Computed properties of Sc2PtAl4Si2 (I4/mmm)

This crystal was derived from Sc2NiAl4Ge2 (I4/mmm; itself a constructed crystal) by replacing Ni by Pt, then replacing Ge by Si.

r2SCAN: meta-GGA DFT (VASP), gave the structure
SevenNet-0: machine-learned potential, relaxed for itself

Computing times, on virtual CPUs of a shared Intel Xeon server
Method | k-points | One run
r2SCAN (VASP) | 7×7×7 | not given
r2SCAN (GPAW) | 7×7×7 | 16 min on 6 CPUs
OFR2 (VASP) | 7×7×7 | not given
TPSS (VASP) | 7×7×7 | not given
SevenNet-0 | n/a | under 1 s on 1 CPU
One run is the wall time to compute the 9-atom cell from scratch, at fixed geometry with those k-points, plus any analysis of its bands, orbitals and charges, which differs between methods.

The density of states is a broadened average over interpolated bands, and can be 20% or more from the value at the Fermi level itself.

The crystal is tetragonal (I4/mmm). Its primitive cell in JSON:
{"lattice_angstrom": [[0.0, -4.0882, 0.0], [-4.0882, 0.0, 0.0], [2.0441, -2.0441, -9.4125]], "species": ["Al", "Al", "Al", "Al", "Sc", "Sc", "Pt", "Si", "Si"], "fractional": [[0.5757, 0.9243, 0.8486], [0.4243, 0.0757, 0.1514], [0.0757, 0.4243, 0.8486], [0.9243, 0.5757, 0.1514], [0.189, 0.811, 0.622], [0.811, 0.189, 0.378], [0.0, 0.0, 0.0], [0.3329, 0.6671, 0.3342], [0.6671, 0.3329, 0.6658]]}

At 0 K, SevenNet-0 finds no imaginary vibration in a supercell of 36 atoms.

Method | Formation energy (eV/atom) | Volume per atom (Å³) | Bulk modulus (GPa) | Density of states at E_F (states/eV per atom)
r2SCAN | −0.712 | 17.48 | n/a | 0.38
SevenNet-0 | −0.722 | 17.58 | 106 | n/a

It has no band gap in r2SCAN.